Relaxed structures from a DFT study of interstitial Zn at the As core of the 90° Shockley partial in GaAs (F-43m)

They can include metastable forms and reference structures, such as a clean host or a free molecule. Learned potentials proposed many of the starting structures, and made any amorphous part.

The defect in the dipole's cell (As288Ga288Zn, charge +2), relaxed in r2SCAN:
577
Lattice="19.6274 -19.6999 0.0151 21.968 19.6999 -0.0305 0 0 16.0337" pbc="T T T"
Ga 22.728 -15.997 0.009
As 15.683 -13.532 0.01
As 22.626 -13.54 0.007
Ga 18.011 -12.709 0.01
As 17.971 -10.251 0.008
As 10.982 -10.248 0.021
As 24.879 -10.238 0.001
Ga 20.293 -9.438 0.006
As 20.322 -6.979 0.007
As 27.201 -6.993 0.004
Ga 22.637 -6.163 0.006
Ga 29.506 -6.222 0.022
Ga 8.597 -6.112 0.017
Ga 15.706 -6.14 0.001
As 29.584 -3.75 0.044
As 36.239 -3.802 -0.009
As 8.506 -3.658 0.016
As 22.749 -3.7 0.004
Ga 3.813 -2.864 0.013
Ga 18.188 -2.871 0.002
Ga 25.065 -2.894 0.007
As 18.527 -0.426 0.001
Ga 1.112 0.416 0.019
As 35.451 2.811 0.013
As 21.126 2.872 0
As 28.133 2.885 -0.009
As 14.356 2.998 -0.009
Ga 16.635 3.749 0.001
Ga 23.442 3.724 0.001
Ga 37.776 3.715 -0.018
As 30.591 6.142 0.038
As 16.706 6.183 0.006
As 23.567 6.172 0.001
Ga 18.995 6.992 0
Ga 25.886 6.995 0.006
Ga 32.948 6.969 0.01
As 12.132 9.407 -0.012
As 19.02 9.437 0.003
As 25.941 9.448 0
Ga 14.429 10.194 0.026
Ga 21.314 10.268 -0.005
Ga 28.266 10.272 0.014
As 21.281 12.72 -0.01
As 28.246 12.732 -0.006
Ga 16.693 13.454 -0.009
Ga 23.582 13.547 -0.013
As 23.476 16 -0.023
Ga 18.861 16.792 -0.021
As 3.451 -0.415 0.075
Ga 7.908 0.397 0.058
Ga 27.71 0.432 0.059
As 14.409 12.635 0.068
Ga 31.895 -3.026 0.212
Ga 30.616 3.683 0.172
Ga 13.886 0.616 0.268
As 32.44 -0.634 0.717
Ga 11.64 0.606 1.305
As 34.73 -0.621 1.743
Ga 12.182 -6.047 1.943
As 12.243 -3.568 1.852
As 10.968 2.928 1.896
Ga 8.703 7.005 1.946
As 16.985 -16.818 2.01
Ga 19.294 -15.983 2.012
As 19.173 -13.533 2.011
As 26.046 -13.509 1.989
Ga 14.485 -12.735 2.017
Ga 21.481 -12.717 2.009
As 14.47 -10.257 2.01
As 21.44 -10.262 2.008
As 28.306 -10.262 1.99
Ga 30.614 -9.518 2.003
Ga 9.82 -9.38 2.032
Ga 16.808 -9.431 2.015
Ga 23.742 -9.44 2.009
As 30.609 -7.087 2.012
As 16.842 -6.965 2.02
As 23.766 -6.986 2.008
As 9.831 -6.893 2.016
Ga 19.178 -6.156 2.014
Ga 26.07 -6.19 2.007
As 5.027 -3.667 2.026
As 19.301 -3.695 2.019
As 26.158 -3.727 2.008
Ga 28.458 -2.957 2.032
Ga 35.117 -3.042 2.008
Ga 21.633 -2.866 2.009
Ga 14.685 -2.81 1.98
As 28.798 -0.493 1.978
As 21.942 -0.412 1.993
Ga 17.494 0.411 2.032
Ga 24.278 0.429 1.975
Ga 39.287 0.431 1.973
As 4.239 2.87 1.998
As 17.709 2.867 2.006
As 24.603 2.877 1.997
Ga 34.177 3.595 2.016
Ga 20.005 3.702 2.008
Ga 6.494 3.751 1.96
Ga 13.209 3.816 1.97
As 34.107 6.085 2
As 13.267 6.235 2.002
As 20.12 6.155 2.005
As 27.079 6.169 2.006
Ga 15.57 6.979 2.011
Ga 22.42 6.997 2.008
As 15.58 9.414 2.026
As 29.46 9.446 2.018
As 22.466 9.45 2.002
Ga 17.868 10.236 2.009
Ga 24.777 10.281 2.004
As 17.834 12.683 2.007
As 24.76 12.737 1.995
Ga 20.118 13.521 1.996
Ga 27.078 13.575 2.002
As 20.011 15.974 1.983
Ga 22.291 16.816 1.98
As 21.968 19.272 1.984
Ga 32.895 -6.316 2.113
Ga 7.348 -2.791 2.063
As 15.207 -0.4 2.061
Ga 4.651 0.423 2.064
Ga 26.934 3.724 2.115
Ga 29.432 6.968 2.062
As 32.866 -3.881 2.236
As 7.033 -0.339 2.202
As 31.725 2.77 2.171
Ga 31.046 0.395 2.449
As 11.756 -0.363 3.634
Ga 11.194 -2.75 3.913
As 38.086 -0.432 3.91
Ga 27.633 0.397 3.927
Ga 35.711 0.416 3.876
Ga 9.857 3.798 3.925
As 9.845 6.23 3.942
As 20.441 -16.824 4.015
Ga 22.735 -15.996 4.019
As 15.682 -13.539 4.015
As 22.62 -13.546 4.014
Ga 18.008 -12.715 4.014
Ga 24.912 -12.727 4.008
As 10.984 -10.254 4.027
As 17.975 -10.258 4.013
As 24.865 -10.28 4.009
Ga 27.16 -9.488 4
Ga 13.311 -9.381 4.006
Ga 20.295 -9.443 4.012
As 27.158 -7.051 4.009
As 20.328 -6.985 4.012
As 13.326 -6.895 3.983
Ga 29.466 -6.347 4.015
Ga 22.639 -6.161 4.01
Ga 15.684 -6.108 4.022
Ga 8.676 -5.996 4.027
As 29.465 -3.927 4.011
As 36.244 -3.772 4.03
As 22.755 -3.703 4.008
As 15.778 -3.643 4.031
As 8.702 -3.492 4.03
Ga 3.788 -2.875 4.018
Ga 18.157 -2.851 4.021
Ga 25.064 -2.885 4.009
As 3.448 -0.422 4.017
As 25.338 -0.428 3.984
Ga 1.134 0.422 3.994
Ga 14.053 0.396 4.049
Ga 20.853 0.422 4.036
As 28.153 2.82 4.046
As 14.281 2.869 3.958
As 21.141 2.873 4.008
As 35.425 2.859 3.996
As 7.573 2.995 3.989
Ga 16.574 3.681 4.004
Ga 23.46 3.718 4.015
Ga 37.766 3.706 3.977
As 16.676 6.135 4.013
As 23.584 6.174 4.005
Ga 12.134 7.011 4.004
Ga 18.971 6.961 4.008
Ga 25.906 7.007 4.017
Ga 32.946 6.96 4.014
As 12.128 9.44 4.011
As 19.008 9.412 4.008
As 25.965 9.47 4.003
Ga 14.437 10.186 4.037
Ga 21.302 10.253 4.007
Ga 28.297 10.315 4.014
As 21.272 12.707 4
As 28.307 12.793 4
Ga 16.691 13.475 4.018
Ga 23.572 13.535 3.997
As 23.46 15.987 3.986
Ga 18.859 16.815 3.978
As 18.512 -0.407 4.078
As 30.598 6.109 4.08
As 14.425 12.616 4.077
Ga 31.677 -3.054 4.233
Ga 30.573 3.63 4.152
Ga 8.071 0.607 4.287
As 31.162 -0.645 4.76
Ga 10.309 0.598 5.327
As 28.861 -0.629 5.764
As 34.789 -0.481 5.917
Ga 39.259 0.42 5.925
As 10.938 2.921 5.907
As 16.965 -16.825 6.013
Ga 19.28 -15.995 6.018
As 19.165 -13.541 6.021
As 26.044 -13.507 6.026
Ga 14.518 -12.693 6.017
Ga 21.475 -12.725 6.02
As 21.433 -10.269 6.019
As 28.308 -10.265 6.004
As 14.49 -10.229 6.006
Ga 30.609 -9.492 6.032
Ga 9.819 -9.382 6.03
Ga 16.823 -9.421 6.015
Ga 23.735 -9.449 6.011
As 30.605 -7.06 6.041
As 16.857 -6.963 6.011
As 23.755 -6.997 6.015
As 9.83 -6.896 6.029
Ga 19.19 -6.153 6.015
Ga 26.058 -6.212 6.014
Ga 12.179 -6.048 6.008
As 26.128 -3.761 6.015
As 5.002 -3.696 6.014
As 19.315 -3.698 6.011
As 12.231 -3.564 6.006
Ga 28.425 -3.034 5.992
Ga 21.647 -2.867 6.014
Ga 35.086 -2.948 6.013
Ga 7.309 -2.81 6.013
As 21.98 -0.418 6.022
Ga 24.292 0.44 6.006
As 4.234 2.876 6.012
As 17.689 2.863 6.014
As 24.611 2.885 6.013
Ga 13.227 3.711 5.971
Ga 20 3.691 6.01
Ga 26.957 3.713 6.009
Ga 34.243 3.701 6.033
Ga 6.499 3.753 6.018
As 20.115 6.148 6.011
As 13.252 6.161 5.993
As 27.072 6.168 6.016
As 34.161 6.16 6.01
Ga 8.708 6.995 5.964
Ga 15.549 6.952 6.017
Ga 22.419 6.985 6.009
Ga 29.414 6.99 6.049
As 15.573 9.394 6.037
As 22.464 9.439 6.008
As 29.456 9.461 6.023
Ga 17.865 10.217 6.011
Ga 24.775 10.265 6.007
As 17.841 12.663 6.008
As 24.751 12.721 5.999
Ga 20.117 13.528 6.001
Ga 27.066 13.553 5.997
As 20.012 15.986 5.986
Ga 22.293 16.826 5.988
As 21.98 19.285 5.963
Ga 32.9 -6.302 6.088
Ga 14.641 -2.782 6.058
As 6.753 -0.402 6.094
Ga 4.474 0.414 6.054
Ga 17.318 0.418 6.076
As 32.874 -3.864 6.162
As 14.928 -0.332 6.199
As 31.914 2.828 6.153
Ga 32.567 0.445 6.438
As 10.199 -0.389 7.638
Ga 10.818 -2.774 7.913
As 25.504 -0.424 7.938
Ga 27.889 0.416 7.881
Ga 35.942 0.389 7.874
Ga 9.871 3.767 7.926
As 20.434 -16.826 8.025
Ga 22.727 -15.997 8.026
As 15.686 -13.528 8.024
As 22.625 -13.541 8.024
Ga 18.011 -12.706 8.027
Ga 24.908 -12.683 8.017
As 10.984 -10.242 8.036
As 17.974 -10.248 8.025
As 24.879 -10.239 8.018
Ga 13.321 -9.408 8.013
Ga 20.295 -9.435 8.023
Ga 27.182 -9.446 8.007
As 20.326 -6.976 8.024
As 27.201 -6.995 8.019
As 13.358 -6.939 7.99
Ga 22.642 -6.157 8.021
Ga 29.504 -6.213 8.037
Ga 8.597 -6.111 8.033
Ga 15.708 -6.138 8.018
As 29.565 -3.752 8.032
As 36.237 -3.8 7.996
As 8.506 -3.657 8.034
As 15.833 -3.683 8.014
As 22.763 -3.694 8.02
Ga 3.814 -2.863 8.03
Ga 18.19 -2.869 8.02
Ga 25.079 -2.869 8.011
As 18.531 -0.425 8.02
As 38.234 -0.438 7.961
Ga 1.112 0.416 8.035
Ga 20.847 0.422 8.004
As 35.453 2.827 8.009
As 7.628 2.877 7.999
As 21.133 2.871 8.016
As 28.192 2.855 7.974
As 14.354 2.998 8.008
Ga 23.454 3.717 8.007
Ga 37.768 3.717 7.999
Ga 16.634 3.75 8.018
As 30.604 6.119 8.042
As 9.838 6.202 7.964
As 16.705 6.184 8.023
As 23.573 6.168 8.016
Ga 12.134 6.976 7.996
Ga 18.994 6.992 8.016
Ga 25.895 6.989 8.014
Ga 32.945 6.975 8.009
As 12.13 9.41 8.009
As 19.02 9.437 8.019
As 25.943 9.445 8.016
Ga 14.428 10.192 8.04
Ga 21.313 10.269 8.011
Ga 28.267 10.274 8.024
As 21.281 12.721 8.006
As 28.247 12.733 8.01
Ga 16.691 13.457 8.005
Ga 23.582 13.547 8.004
As 23.477 16.001 7.993
Ga 18.857 16.796 7.992
As 3.451 -0.415 8.092
Ga 7.909 0.398 8.075
Ga 30.59 3.642 8.089
As 14.409 12.631 8.077
Ga 31.875 -3.031 8.217
Ga 13.885 0.616 8.285
As 32.448 -0.639 8.705
Ga 11.639 0.606 9.323
As 34.733 -0.624 9.746
As 12.243 -3.567 9.869
As 28.812 -0.475 9.933
Ga 24.319 0.419 9.944
As 10.966 2.927 9.913
Ga 26.957 3.706 9.937
As 16.989 -16.818 10.02
Ga 19.297 -15.983 10.03
As 19.174 -13.532 10.028
As 26.046 -13.508 10.006
Ga 14.487 -12.734 10.028
Ga 21.482 -12.715 10.026
As 14.472 -10.256 10.025
As 21.442 -10.26 10.025
As 28.304 -10.26 10.008
Ga 30.611 -9.511 10.024
Ga 9.821 -9.379 10.043
Ga 16.81 -9.429 10.031
Ga 23.744 -9.437 10.025
As 30.603 -7.076 10.033
As 16.844 -6.963 10.036
As 23.77 -6.983 10.024
As 9.831 -6.892 10.033
Ga 19.181 -6.153 10.03
Ga 26.074 -6.182 10.018
Ga 12.183 -6.047 9.96
As 5.027 -3.667 10.043
As 19.308 -3.693 10.036
As 26.169 -3.72 10.016
Ga 35.123 -3.043 10.015
Ga 21.642 -2.861 10.02
Ga 28.468 -2.935 10.025
Ga 14.684 -2.81 9.996
As 21.969 -0.411 10.003
Ga 17.494 0.412 10.047
Ga 39.285 0.43 9.98
As 4.239 2.871 10.015
As 17.709 2.868 10.021
As 24.617 2.871 10.008
Ga 34.176 3.595 10.005
Ga 20.006 3.703 10.019
Ga 6.494 3.752 9.977
Ga 13.208 3.816 9.987
As 34.109 6.086 10.003
As 13.267 6.235 10.02
As 20.12 6.156 10.02
As 27.083 6.158 10.019
Ga 8.703 7.006 9.964
Ga 15.569 6.98 10.028
Ga 22.42 6.997 10.017
Ga 29.429 6.971 10.036
As 15.579 9.415 10.042
As 29.461 9.449 10.028
As 22.466 9.45 10.017
Ga 17.867 10.236 10.024
Ga 24.778 10.28 10.016
As 17.834 12.684 10.021
As 24.76 12.737 10.011
Ga 20.117 13.522 10.011
Ga 27.078 13.575 10.017
As 20.01 15.975 9.996
Ga 22.29 16.816 9.995
As 21.966 19.272 9.999
Ga 32.898 -6.329 10.123
Ga 7.348 -2.791 10.08
As 15.206 -0.4 10.078
Ga 4.651 0.423 10.081
As 31.724 2.766 10.127
As 32.877 -3.898 10.224
As 7.033 -0.339 10.219
Ga 31.064 0.389 10.415
As 11.756 -0.363 11.652
Ga 11.193 -2.751 11.93
As 38.093 -0.435 11.923
Ga 27.639 0.37 11.867
Ga 35.718 0.397 11.876
Ga 9.857 3.797 11.942
As 20.444 -16.824 12.032
Ga 22.737 -15.995 12.037
As 15.681 -13.542 12.028
As 22.622 -13.544 12.031
Ga 18.01 -12.716 12.031
Ga 24.913 -12.724 12.025
As 10.985 -10.252 12.042
As 17.975 -10.259 12.03
As 24.867 -10.275 12.026
Ga 27.162 -9.482 12.018
Ga 13.313 -9.381 12.02
Ga 20.296 -9.442 12.029
As 20.33 -6.985 12.029
As 27.159 -7.041 12.026
As 13.327 -6.896 12
Ga 29.463 -6.329 12.039
Ga 22.642 -6.159 12.025
Ga 15.684 -6.109 12.038
Ga 8.675 -5.997 12.043
As 29.474 -3.892 12.026
As 36.247 -3.776 12.041
As 22.761 -3.701 12.023
As 15.779 -3.643 12.047
As 8.702 -3.492 12.048
Ga 3.788 -2.876 12.035
Ga 18.158 -2.851 12.034
Ga 25.072 -2.885 12.013
As 3.447 -0.422 12.033
As 25.34 -0.427 11.992
Ga 1.133 0.422 12.009
Ga 20.857 0.422 12.034
As 28.12 2.84 12.039
As 35.432 2.842 11.982
As 14.282 2.868 11.974
As 21.14 2.873 12.019
As 7.573 2.995 12.006
Ga 16.574 3.682 12.019
Ga 23.457 3.72 12.007
Ga 37.781 3.705 11.99
As 16.676 6.136 12.029
As 9.845 6.229 11.96
As 23.582 6.175 12.017
Ga 12.134 7.011 12.021
Ga 18.971 6.962 12.023
Ga 25.903 7.006 12.015
Ga 32.956 6.963 12.011
As 12.128 9.441 12.028
As 19.007 9.413 12.023
As 25.964 9.469 12.017
Ga 21.301 10.254 12.021
Ga 28.295 10.313 12.025
As 21.271 12.707 12.015
As 28.306 12.792 12.016
Ga 16.692 13.472 12.032
Ga 23.571 13.535 12.012
As 23.459 15.987 12.002
Ga 18.862 16.811 11.993
As 18.515 -0.407 12.091
Ga 14.053 0.396 12.065
Ga 30.588 3.702 12.056
As 30.591 6.154 12.085
Ga 14.438 10.185 12.055
As 14.426 12.616 12.093
Ga 31.717 -3.091 12.224
Ga 8.071 0.607 12.304
As 31.266 -0.677 12.692
Ga 10.309 0.597 13.345
As 28.98 -0.569 13.722
As 34.832 -0.494 13.939
Ga 39.262 0.416 13.942
As 10.939 2.92 13.924
As 16.968 -16.828 14.03
Ga 19.284 -15.994 14.035
As 19.166 -13.54 14.038
As 26.045 -13.506 14.043
Ga 14.518 -12.708 14.034
Ga 21.477 -12.722 14.037
As 21.437 -10.265 14.036
As 28.309 -10.263 14.021
As 14.482 -10.24 14.022
Ga 30.609 -9.491 14.048
Ga 9.821 -9.385 14.047
Ga 16.82 -9.428 14.032
Ga 23.74 -9.443 14.029
As 16.853 -6.969 14.027
As 23.762 -6.987 14.033
As 9.83 -6.898 14.045
Ga 19.187 -6.158 14.03
Ga 26.068 -6.199 14.033
Ga 12.179 -6.05 14.024
As 5.002 -3.697 14.031
As 19.312 -3.701 14.026
As 26.141 -3.734 14.035
As 12.23 -3.565 14.022
Ga 28.459 -3.061 14.049
Ga 35.1 -2.967 14.033
Ga 21.644 -2.872 14.025
Ga 7.309 -2.811 14.03
As 21.967 -0.42 14.032
Ga 24.27 0.445 13.995
As 4.235 2.876 14.029
As 17.689 2.863 14.029
As 24.577 2.887 14.026
Ga 13.228 3.71 13.988
Ga 20 3.691 14.022
Ga 26.893 3.745 14.013
Ga 34.349 3.695 14.035
Ga 6.5 3.753 14.035
As 20.114 6.148 14.027
As 34.14 6.143 14.026
As 13.254 6.16 14.008
As 27.063 6.187 14.032
Ga 8.709 6.996 13.981
Ga 15.55 6.953 14.035
Ga 22.417 6.986 14.022
As 22.463 9.439 14.023
As 29.454 9.464 14.041
Ga 17.865 10.217 14.028
Ga 24.775 10.265 14.022
As 17.841 12.663 14.026
As 24.75 12.72 14.015
Ga 20.118 13.526 14.018
Ga 27.066 13.551 14.014
As 20.011 15.984 14.004
Ga 22.293 16.825 14.004
As 21.982 19.284 13.979
As 30.607 -7.055 14.057
Ga 32.906 -6.306 14.11
Ga 14.641 -2.782 14.073
As 6.753 -0.403 14.111
Ga 4.473 0.414 14.07
Ga 17.319 0.419 14.089
Zn 29.492 1.85 14.083
Ga 29.404 6.997 14.07
As 15.573 9.395 14.055
As 32.882 -3.867 14.185
As 14.929 -0.333 14.215
As 31.854 2.787 14.189
Ga 32.612 0.385 14.457
As 10.199 -0.39 15.655
Ga 10.818 -2.775 15.93
Ga 35.956 0.374 15.91
Ga 9.872 3.767 15.943
As 20.435 -16.826 16.042
Ga 24.908 -12.683 16.034
Ga 13.32 -9.413 16.032
Ga 27.183 -9.446 16.024
As 13.356 -6.942 16.007
As 15.831 -3.685 16.029
As 25.404 -0.432 15.967
As 38.247 -0.441 15.984
Ga 20.84 0.424 16.019
As 7.629 2.877 16.016
As 9.84 6.201 15.98
Ga 12.136 6.974 16.01
